Relaxed structures: amorphous W59Ir31Al10

A learned potential made each cell by melting and quenching, and DFT then relaxed it at 0 K.

A cell of the glass, with its volume free (Al10Ir30W58), relaxed in r2SCAN:
98
Lattice="11.5384 0 0 0 11.5384 0 0 0 11.5384" pbc="T T T"
W 0.483 11.531 0.336
Al 4.896 0.419 0.371
Ir 9.854 6.851 0.485
Ir 5.363 9.168 0.46
W 6.887 6.733 0.683
Ir 2.639 1.539 0.775
W 3.116 7.738 1.009
Ir 9.004 0.198 1.245
W 9.41 2.643 1.247
Ir 4.904 3.127 1.178
W 10.202 9.408 1.312
Al 7.049 4.179 1.6
W 0.561 2.748 1.701
Ir 1.85 5.34 1.879
W 7.171 10.003 2.001
W 6.85 1.439 2.125
Al 1.314 9.566 2.181
W 9.641 5.004 2.41
W 4.56 5.619 2.476
W 0.087 7.165 2.47
W 8.477 7.816 2.54
W 3.938 10.078 2.665
Ir 11.082 11.349 2.823
Ir 4.422 1.132 2.893
Ir 5.603 7.948 2.869
Ir 2.764 3.165 3.043
W 1.79 0.753 3.436
Ir 7.231 5.721 3.615
W 2.873 7.713 3.62
Ir 8.042 3.05 3.706
W 10.684 2.55 3.832
W 8.853 0.451 3.911
W 5.189 3.607 4.044
W 0.282 4.893 4.006
W 10.492 9.225 4.209
Ir 6.345 11.027 4.223
Ir 9.735 6.73 4.599
W 2.83 5.266 4.661
W 7.426 8.536 4.82
W 1.867 9.994 4.832
W 3.809 0.195 5.226
W 5.227 6.454 5.175
W 4.637 9.161 5.19
Ir 0.8 7.286 5.258
W 11.213 0.418 5.41
Al 9.537 4.374 5.433
W 6.217 1.678 5.551
W 2.072 2.553 5.573
W 6.932 4.077 6.01
Ir 8.948 1.973 6.054
W 8.5 10.618 6.149
W 7.81 6.358 6.433
W 4.131 4.148 6.678
W 3.203 7.315 6.734
W 0.06 9.684 6.719
Ir 1.412 5.095 6.811
W 11.345 2.794 6.939
W 9.486 8.253 6.893
Ir 5.801 11 7
W 1.565 0.565 7.328
Ir 4.065 1.578 7.319
W 6.253 8.37 7.326
Ir 10.314 5.75 7.389
W 3.236 9.857 7.549
W 10.331 0.329 7.99
Ir 5.608 5.882 7.958
W 0.914 7.495 8.106
W 7.973 1.301 8.273
Ir 6.141 3.066 8.262
Al 8.495 4.254 8.318
Ir 2.23 3.104 8.474
W 7.738 10.057 8.702
W 3.01 5.612 8.888
Al 0.186 4.484 9.067
Al 5.579 0.71 9.217
Ir 10.167 9.145 9.226
W 0.981 10.409 9.241
W 7.987 6.904 9.347
Ir 5.034 9.905 9.433
W 2.913 0.669 9.75
Al 10.556 6.699 9.702
Ir 2.852 8.291 9.663
W 0.448 1.742 9.947
Ir 9.616 2.598 9.879
Al 5.234 7.43 10.022
W 4.34 2.864 10.142
W 6.101 4.867 10.259
W 9.794 11.399 10.429
W 1.374 6.304 10.943
W 7.083 2.3 10.951
Ir 7.088 11.248 11.007
Al 2.093 3.743 11.141
W 8.633 4.756 11.056
W 0.583 8.672 11.207
W 8.094 8.804 11.179
Ir 11.205 4.418 11.534
Ir 3.974 5.444 11.498
W 2.884 10.195 11.502

A cell of the glass, with its volume free (Al10Ir32W60), relaxed in r2SCAN:
102
Lattice="11.6872 0 0 0 11.6872 0 0 0 11.6872" pbc="T T T"
W 9.779 11.449 0.031
Ir 9.866 6.868 0.336
Ir 7.279 11.238 0.25
W 6.703 2.019 0.426
W 5.727 4.611 0.439
W 4.024 9.019 0.369
W 0.833 6.266 0.563
Al 4.724 0.055 0.674
W 2.246 1.689 0.797
W 11.006 9.192 0.913
Ir 9.412 2.145 1.34
W 7.437 6.277 1.541
W 6.584 9.114 1.523
W 3.033 4.824 1.586
W 0.474 3.331 1.764
Ir 1.877 10.715 1.775
Ir 4.661 2.582 1.883
W 9.944 4.807 1.872
W 4.755 6.971 1.871
W 11.516 0.626 2.174
W 2.139 7.944 2.203
W 7.49 3.385 2.575
W 9.065 10.998 2.578
Ir 11.145 7.051 2.706
Ir 4.365 10.095 2.684
W 6.451 0.354 2.812
W 8.821 8.225 2.843
Al 3.566 0.742 3.105
W 5.573 4.711 3.475
W 11.505 9.66 3.47
W 2.74 3.306 3.74
Al 9.988 2.597 3.767
Al 0.66 5.174 3.775
Ir 6.342 7.293 3.889
W 8.577 5.654 4.057
W 3.344 5.922 4.104
W 6.847 9.845 4.197
Al 3.973 8.45 4.426
W 2.142 10.581 4.408
W 5.581 2.206 4.515
Ir 10.779 0.313 4.66
W 1.41 7.773 4.723
W 8.067 0.677 4.984
Ir 0.597 2.627 4.974
Ir 9.332 9.776 5.049
W 4.764 11.131 5.248
Ir 7.936 3.437 5.259
W 10.489 7.27 5.316
Ir 10.485 4.517 5.548
Ir 3.064 1.416 5.583
Al 7.892 7.934 5.843
Ir 4.059 4.042 5.906
Ir 0.13 9.881 6.134
Ir 1.433 5.006 6.237
W 5.874 5.991 6.152
Ir 5.502 8.577 6.308
Al 9.995 2.082 6.453
W 3.337 6.685 6.742
W 2.784 9.547 6.678
W 0.863 0.655 6.751
W 7.184 10.649 6.809
W 8.438 5.676 6.927
Ir 5.493 1.156 7.008
Al 6.322 3.521 7.087
W 0.937 7.717 7.327
Ir 9.857 11.155 7.272
W 9.899 8.471 7.679
W 10.926 5.769 7.812
Ir 7.99 1.454 7.863
W 0.288 3.224 7.959
Al 3.31 0.596 8.055
W 2.924 3.436 8.062
Ir 4.841 10.36 8.094
Ir 7.449 8.262 8.514
Ir 4.992 7.275 8.622
W 9.259 3.74 8.676
W 1.185 10.509 8.703
Ir 6.858 5.402 8.925
W 10.763 1.012 9.044
W 1.721 5.683 9.034
W 2.917 8.514 9.157
W 8.189 10.784 9.294
Al 8.969 6.561 9.616
W 5.923 0.532 9.723
Ir 1.725 1.592 9.656
W 6.499 3.044 9.672
Ir 4.335 4.782 9.661
Ir 10.601 9.985 9.763
W 11.614 7.618 9.863
Ir 8.639 1.687 10.424
W 11.071 4.967 10.447
W 5.83 9.625 10.355
Ir 3.303 11.065 10.397
W 4.166 2.336 10.78
Ir 1.881 3.965 11.008
W 6.17 7.086 10.975
W 11.266 2.411 11.175
W 3.304 6.549 11.243
W 8.364 8.761 11.297
Ir 1.558 9.004 11.322
W 0.665 11.484 11.292
W 8.484 4.29 11.411

A cell of the glass, with its volume free (Al10Ir30W58), relaxed in r2SCAN:
98
Lattice="11.5347 0 0 0 11.5347 0 0 0 11.5347" pbc="T T T"
Ir 5.805 5.386 0.044
Ir 2.283 3.661 0.141
Ir 2.894 6.309 0.144
W 10.337 4.229 0.234
W 5.854 9.772 0.335
Ir 8.225 8.56 0.445
W 8.279 11.273 0.824
Ir 6.334 2.681 0.946
Al 3.537 1.887 1.127
W 0.761 5.431 1.401
W 10.718 9.58 1.418
Ir 4.706 7.638 1.461
W 1.434 8.194 1.515
W 0.605 2.267 1.646
W 9.978 6.748 1.7
Ir 9.186 2.19 1.813
W 5.651 0.478 1.933
W 1.477 11.257 1.875
W 8.021 4.483 1.996
W 4.714 4.505 2.204
W 7.151 6.905 2.231
W 3.872 10.166 2.481
Al 10.498 0.37 2.786
W 6.46 9.476 2.943
W 2.744 6.058 2.981
W 10.713 4.133 3.1
W 9.038 9.108 3.284
W 7.818 0.466 3.423
W 1.918 3.676 3.396
Ir 3.412 1.544 3.499
Ir 0.082 7.261 3.696
W 5.957 2.556 3.825
Al 5.016 7.133 3.814
Ir 2.498 8.554 3.909
W 0.199 9.809 3.995
W 9.28 6.104 4.138
Al 6.758 5.113 4.261
W 8.585 2.967 4.426
Ir 0.667 1.246 4.476
W 2.549 11.013 4.72
W 5.309 11.425 4.698
Al 4.208 4.409 4.902
W 7.314 7.598 4.935
Ir 9.784 11.319 5.103
W 0.93 5.451 5.217
Ir 3.307 6.713 5.495
Ir 5.003 8.934 5.528
Ir 7.487 10.113 5.495
Ir 10.32 4.293 5.915
Ir 2.342 3.129 5.975
W 9.877 8.475 5.964
W 7.619 1.279 6.192
W 4.609 1.846 6.203
Ir 6.47 3.766 6.307
W 1.476 8.3 6.464
Ir 0.449 10.705 6.503
W 5.633 6.306 6.663
W 10.467 1.556 6.838
W 8.498 6.021 6.825
Ir 3.716 10.846 6.957
W 1.711 1.175 7.571
Al 0.431 3.808 7.612
Ir 2.217 5.645 7.594
W 11.215 6.54 7.596
W 6.923 8.458 7.578
W 9.157 10.437 7.607
W 6.219 11.183 7.627
W 8.617 3.201 7.768
Al 4.402 4.057 7.768
W 3.914 8.027 7.865
W 11.317 9.009 8.485
Ir 6.178 2.267 8.581
W 6.871 5.17 8.923
W 2.195 10.207 8.859
Ir 11.295 0.121 8.954
Al 4.006 0.95 9.018
Ir 2.458 3.209 9.005
W 8.883 7.756 9.115
W 8.664 0.928 9.212
W 9.755 5.058 9.184
Ir 4.227 5.886 9.433
Ir 4.825 9.85 9.362
Ir 10.883 2.648 9.542
W 1.799 7.529 9.487
Ir 7.437 10.07 9.785
W 0.853 5.11 10.033
W 6.155 7.597 10.17
W 4.791 3.326 10.516
W 9.891 10.002 10.455
W 1.636 1.217 10.622
Al 6.204 0.754 10.663
W 8.237 2.961 10.703
W 11.002 7.316 10.822
Ir 1.002 10.006 11.065
W 8.301 6 11.208
Al 3.362 8.841 11.238
Ir 3.68 11.312 11.363
W 10.688 0.805 11.533

A cell of the glass, with its volume free (Al10Ir32W60), relaxed in r2SCAN:
102
Lattice="11.7075 0 0 0 11.7075 0 0 0 11.7075" pbc="T T T"
W 8.97 2.665 0.001
Ir 3.628 9.859 0.09
W 6.169 2.773 0.475
W 5.786 5.827 0.596
W 7.559 0.501 0.716
Al 4.149 0.64 0.682
W 1.161 8.363 0.865
W 1.399 1.964 1.046
W 2.771 6.19 1.228
W 10.156 7.879 1.176
Ir 0.193 5.744 1.339
W 6.152 10.193 1.319
W 10.455 0.76 1.449
W 8.165 4.846 1.418
W 7.589 7.773 1.528
W 3.871 3.632 1.636
Al 4.752 8.04 1.566
Ir 8.943 10.154 1.818
W 1.767 11.044 1.798
W 10.447 3.567 2.206
Ir 5.535 1.453 2.655
W 1.601 4.042 2.82
W 8.364 1.874 2.896
Ir 6.227 4.043 2.93
W 11.464 9.963 2.891
Ir 4.15 10.736 2.879
W 9.827 6.135 3.108
W 2.68 8.634 3.123
W 2.886 1.383 3.152
W 4.396 6.045 3.34
W 0.376 7.461 3.373
W 0.243 1.425 3.597
W 7.054 11.24 3.634
W 7.055 6.428 3.727
Ir 5.918 8.697 3.747
W 9.016 8.547 4.027
Ir 9.707 11.452 4.091
W 3.972 3.49 4.319
Al 8.488 4.119 4.338
Al 11.403 4.332 4.576
W 2.135 5.901 4.641
W 1.935 11.085 4.784
Ir 9.994 2.29 5.119
W 6.321 2.483 5.075
W 4.49 0.521 5.171
W 1.64 2.646 5.567
Ir 1.97 8.435 5.631
Ir 8.92 6.111 5.716
W 4.495 7.662 5.681
W 11.215 9.366 5.654
W 11.277 6.718 5.787
W 7.843 0.666 5.909
W 6.168 5.019 5.901
W 6.171 10.169 5.948
W 11.497 0.208 6.181
Ir 7.048 7.754 6.324
W 8.787 9.947 6.279
Ir 3.715 5.4 6.548
Ir 4.174 2.69 6.73
Al 10.038 4.131 6.822
Ir 3.758 10.211 6.76
Ir 0.931 4.907 7.01
Ir 2.433 0.822 7.302
Al 7.377 2.912 7.519
W 1.314 10.075 7.542
W 9.542 1.118 7.829
Ir 0.155 2.387 7.754
W 5.417 0.518 7.875
Ir 7.636 5.482 8.033
Ir 0.513 7.63 8.014
W 3.251 7.845 8.06
W 5.596 9.14 8.453
W 10.331 9.941 8.492
Ir 7.708 10.96 8.498
Ir 5.34 3.956 8.583
W 10.141 6.175 8.623
W 8.167 8.163 8.625
W 2.78 5.435 8.897
W 0.214 0.172 9.124
Ir 9.419 3.41 9.103
Al 5.623 6.445 9.212
Al 3.45 10.803 9.281
Al 0.226 4.313 9.367
Al 2.124 2.358 9.489
Ir 7.211 1.679 9.785
Ir 1.473 9.192 10.012
Ir 4.437 1.684 10.115
W 10.656 8.09 10.278
W 9.448 0.302 10.403
W 7.236 4.362 10.411
W 5.92 11.088 10.444
Ir 0.967 6.521 10.561
W 3.499 7.471 10.691
W 4.237 4.348 10.796
Ir 11.4 2.252 10.86
Ir 8.239 6.741 10.885
W 8.387 9.621 10.94
Ir 1.908 0.173 10.993
Ir 5.958 8.361 11.008
W 10.212 5.054 11.282
Ir 1.768 4.116 11.463
W 11.174 10.367 11.609

A cell of the glass, with its volume free (Al10Ir30W58), relaxed in r2SCAN:
98
Lattice="11.5548 0 0 0 11.5548 0 0 0 11.5548" pbc="T T T"
Ir 6.795 2.197 0.042
W 4.25 1.264 0.316
Ir 4.817 10.26 0.319
Ir 2.304 3.277 0.602
W 11.39 4.344 0.726
W 2.135 5.977 0.792
Ir 9.556 2.471 0.912
Ir 0.411 1.433 1.011
Al 5.501 8.088 0.982
Ir 2.379 11.071 1.135
W 4.637 3.864 1.199
Ir 7.195 6.373 1.218
Ir 9.909 6.9 1.344
W 7.009 11.429 1.338
W 0.803 8.421 1.379
W 8.003 8.975 1.742
Al 8.955 4.658 1.762
W 9.535 0.123 2.393
W 3.398 9.01 2.368
Ir 5.508 1.747 2.501
W 4.494 6.059 2.479
Al 7.907 2.383 2.66
Ir 10.389 9.185 2.744
W 2.596 1.694 2.78
W 2.075 4.461 3.024
Ir 0.47 11.36 3.13
Al 6.774 4.909 3.224
W 11.317 5.7 3.166
W 5.502 10.357 3.155
W 11.394 2.729 3.265
Ir 2.222 7.021 3.329
W 8.713 6.717 3.757
W 6.086 7.631 3.901
W 4.518 3.759 4.026
Ir 2.906 10.963 4.114
W 7.359 0.292 4.215
W 8.145 9.282 4.238
Ir 9.157 4.189 4.307
W 1.094 9.003 4.414
W 4.694 1.069 4.8
W 9.569 1.653 4.809
Ir 6.791 2.855 4.977
Al 10.439 10.556 4.953
Ir 10.576 7.754 5.098
Ir 4.017 8.731 5.097
W 2.197 3.196 5.286
W 0.82 0.953 5.413
Ir 1.157 5.943 5.446
W 3.806 5.904 5.443
Al 6.127 10.066 5.768
Al 6.576 5.32 5.859
W 11.229 3.734 6.007
Ir 9.404 5.756 6.465
Ir 8.585 11.063 6.481
Ir 2 9.926 6.612
Ir 3.059 0.824 6.667
W 8.466 8.291 6.731
W 4.446 3.309 6.89
W 8.365 3.177 6.96
W 5.776 7.727 6.976
W 6.129 0.973 7.074
Ir 10.995 9.451 7.18
W 10.469 1.3 7.314
W 3.041 7.67 7.348
W 0.06 6.889 7.529
W 2.241 4.903 7.555
W 4.427 10.35 7.666
W 1.434 2.475 7.975
W 7.781 5.326 8.314
W 7.079 9.927 8.342
W 5.016 5.661 8.369
W 0.905 11.486 8.444
W 10.667 4.377 8.53
Ir 8.245 1.065 8.72
Ir 6.279 2.958 8.897
Ir 4.032 1.454 8.967
W 9.447 7.631 9.04
W 9.727 10.479 9.086
W 0.708 8.843 9.396
W 2.502 6.489 9.586
W 4.795 8.562 9.577
W 3.013 10.651 9.901
W 6.009 0.15 9.991
W 10.867 1.711 10.021
W 3.777 3.766 9.953
Ir 1.193 4.276 10.048
Al 6.854 7.054 9.982
W 8.752 3.247 10.054
Al 1.93 1.513 10.477
Al 6.488 4.597 10.843
Ir 8.945 5.66 10.78
W 11.536 6.705 10.777
W 7.447 9.42 10.807
W 0.329 10.807 11.144
W 8.941 0.204 11.22
Ir 4.593 6.188 11.213
W 2.728 8.473 11.282
Ir 10.076 9.066 11.398

A cell of the glass, with its volume free (Al10Ir32W60), relaxed in r2SCAN:
102
Lattice="11.6853 0 0 0 11.6853 0 0 0 11.6853" pbc="T T T"
W 1.849 2.204 0.198
W 8.566 5.944 0.211
W 7.041 3.603 0.547
Ir 11.229 6.766 0.475
W 6.735 7.811 0.469
Ir 8.949 1.314 0.801
W 5.619 10.081 1.074
W 3.716 0.376 1.193
Ir 4.398 2.881 1.176
Al 0.573 0.065 1.383
W 4.753 5.613 1.405
Al 1.852 7.469 1.396
Ir 2.622 9.792 1.389
Ir 8.384 10.212 1.392
W 1.911 4.776 1.563
W 11.164 2.649 1.719
W 11.262 9.345 1.684
Ir 10.175 4.889 2.026
W 6.696 1.305 2.094
W 9.338 7.698 2.339
W 4.434 7.884 2.54
Ir 1.951 2.237 2.699
W 7.555 5.767 2.693
Al 9.414 0.227 2.949
Ir 0.176 6.582 3.041
Al 6.969 8.677 2.998
W 6.071 3.684 3.108
Al 4.453 10.347 3.348
W 8.905 3.078 3.405
W 4.534 1.356 3.715
Ir 3.553 3.935 3.678
Ir 2.713 6.385 3.726
Ir 6.904 11.147 3.676
W 1.846 8.86 3.831
W 2.02 11.511 3.755
W 11.536 1.777 4.248
Ir 11.275 10.847 4.233
W 0.69 4.268 4.3
W 10.836 8.427 4.409
W 5.266 6.099 4.487
W 9.907 5.611 4.57
Al 6.998 1.863 4.893
W 8.667 9.684 4.984
W 7.787 7.147 5.07
Ir 5.744 8.966 5.148
W 2.706 2.121 5.429
Ir 7.438 4.46 5.369
W 9.238 0.58 5.639
Ir 0.954 6.925 5.64
W 3.52 10.868 5.657
W 5.062 3.526 5.787
W 9.781 3.141 5.93
W 2.915 5.154 6.187
W 3.511 7.829 6.239
W 6.758 11.253 6.29
W 1.474 9.585 6.428
W 0.805 0.415 6.503
Ir 10.045 7.661 6.666
Ir 4.921 1.172 6.766
W 0.763 3.038 6.808
Ir 10.502 10.307 6.849
Ir 11.07 5.29 6.961
W 5.861 6.926 7.133
W 8.592 5.592 7.366
W 7.7 8.884 7.391
W 7.694 2.444 7.563
W 4.893 9.751 7.613
Ir 6.017 4.57 7.92
Ir 3.538 3.315 8.068
W 10.393 1.087 8.186
W 0.572 7.49 8.232
W 2.968 11.65 8.245
Ir 8.338 11.288 8.345
W 3.684 6.258 8.647
W 1.396 4.883 8.664
W 10.35 3.547 8.808
Al 5.909 0.386 8.886
Al 0.437 10.685 8.885
Ir 2.717 8.827 8.962
W 9.974 9.01 9.026
W 1.391 2.072 9.126
Ir 7.938 7.108 9.376
Ir 5.58 8.264 9.542
Al 7.894 4.489 9.661
W 10.509 6.245 9.737
W 8.245 1.676 9.984
W 5.663 3.094 10.032
Ir 3.771 1.448 10.311
W 7.244 10.142 10.526
Ir 5.721 5.724 10.642
Ir 1.774 6.669 10.636
W 4.297 10.434 10.568
W 3.238 4.232 10.701
W 11.115 1.5 10.754
Ir 1.743 11.344 10.818
Al 0.791 8.942 10.934
W 0.439 4.266 11.068
W 10.27 10.798 11.179
Ir 9.567 3.624 11.316
Ir 6.188 0.812 11.376
W 3.959 7.783 11.423
Ir 9.266 8.391 11.408
